Relaxed crystal structures

Pb8O7S (Pm), relaxed in r2SCAN+rVV10:
{"group": "Pm", "cell": {"a": 5.927, "b": 9.619, "c": 5.779, "beta": 97.19}, "sites": [["S", "1a", 0.23, 0, 0.45], ["Pb", "1a", 0.1436, 0, 0.9208], ["Pb", "1a", 0.6939, 0, 0.3739], ["O", "1a", 0.7728, 0, 0.765], ["Pb", "1b", 0.0892, 0.5, -0.0945], ["Pb", "1b", 0.6188, 0.5, 0.3752], ["O", "1b", -0.0437, 0.5, 0.2512], ["O", "1b", 0.7319, 0.5, 0.754], ["Pb", "2c", 0.1122, 0.2858, 0.3907], ["Pb", "2c", 0.6618, 0.2397, 0.8344], ["O", "2c", 0.0232, 0.2456, 0.0025], ["O", "2c", 0.7534, 0.2519, 0.4664]]}

TlPbOF (P4/nmm), relaxed in r2SCAN+rVV10:
{"group": "P4/nmm", "origin": 2, "cell": {"a": 4.035, "c": 10.149}, "sites": [["Pb", "2c", 0.25, 0.25, 0.1143], ["Tl", "2c", 0.25, 0.25, 0.6436], ["O", "2a", 0.75, 0.25, 0], ["F", "2b", 0.75, 0.25, 0.5]]}

TlPb2O2I (P21/m), relaxed in r2SCAN+rVV10:
{"group": "P2_1/m", "cell": {"a": 5.343, "b": 4.721, "c": 12.749, "beta": 105.75}, "sites": [["Pb", "2e", 0.0788, 0.25, 0.1113], ["Pb", "2e", 0.4331, 0.25, 0.8876], ["O", "2e", 0.4552, 0.25, 0.0644], ["O", "2e", 0.8729, 0.25, 0.9332], ["I", "2e", 0.6758, 0.25, 0.3797], ["Tl", "2e", 0.848, 0.25, 0.6463]]}

TlPbOI (C2/m), relaxed in r2SCAN+rVV10:
{"group": "C2/m", "cell": {"a": 37.965, "b": 4.706, "c": 5.292, "beta": 100.36}, "sites": [["Pb", "4i", 0.7868, 0, 0.0526], ["Pb", "4i", 0.7129, 0, 0.4564], ["O", "4i", 0.7712, 0, 0.443], ["O", "4i", 0.7281, 0, 0.8898], ["I", "4i", 0.8755, 0, 0.5928], ["Tl", "4i", 0.9637, 0, 0.7032], ["Tl", "4i", 0.3665, 0, 0.0743], ["I", "4i", 0.4543, 0, 0.1912]]}

TlPbOF (Pbcm), relaxed in r2SCAN+rVV10:
{"group": "Pbcm", "cell": {"a": 12.044, "b": 5.508, "c": 4.786}, "sites": [["Pb", "4d", 0.1123, 0.0123, 0.25], ["O", "4d", 0.066, 0.4089, 0.25], ["Tl", "4d", 0.6335, -0.0136, 0.25], ["F", "4d", 0.5659, 0.4139, 0.25]]}

TlPb3O3F (Pm), relaxed in r2SCAN+rVV10:
{"group": "Pm", "cell": {"a": 6.044, "b": 4.562, "c": 5.742, "beta": 95.39}, "sites": [["Pb", "1a", 0.22, 0, 0], ["Pb", "1a", 0.7248, 0, 0.5007], ["F", "1a", 0.0789, 0, 0.376], ["O", "1a", 0.8626, 0, 0.8742], ["Tl", "1b", 0.2245, 0.5, 0.5129], ["Pb", "1b", 0.7687, 0.5, 0.9654], ["O", "1b", 0.1267, 0.5, 0.0927], ["O", "1b", 0.839, 0.5, 0.5821]]}

TlPb2BiO4 (Pmn21), relaxed in r2SCAN+rVV10:
{"group": "Pmn2_1", "cell": {"a": 9.493, "b": 5.984, "c": 5.485}, "sites": [["Bi", "2a", 0, 0.2098, 0.02], ["Tl", "2a", 0, 0.7351, 0.4798], ["O", "2a", 0, 0.1422, 0.3969], ["O", "2a", 0, 0.877, 0.9073], ["Pb", "4b", 0.2513, 0.2269, 0.4795], ["O", "4b", 0.234, 0.1335, 0.0808]]}

TlPb2SbO4 (Pmn21), relaxed in r2SCAN+rVV10:
{"group": "Pmn2_1", "cell": {"a": 9.306, "b": 5.99, "c": 5.506}, "sites": [["Sb", "2a", 0, 0.1965, 0.025], ["Tl", "2a", 0, 0.7267, 0.479], ["O", "2a", 0, 0.1345, 0.3796], ["O", "2a", 0, 0.8881, 0.9021], ["Pb", "4b", 0.2489, 0.2278, 0.4783], ["O", "4b", 0.2281, 0.1346, 0.0772]]}

TlPb2BiO4 (P4mm), relaxed in r2SCAN+rVV10:
{"group": "P4mm", "cell": {"a": 5.671, "c": 4.951}, "sites": [["Bi", "1a", 0, 0, 0.224], ["Tl", "1b", 0.5, 0.5, 0.3077], ["Pb", "2c", 0.5, 0, 0.7822], ["O", "4d", 0.2397, 0.2397, 0.0194]]}
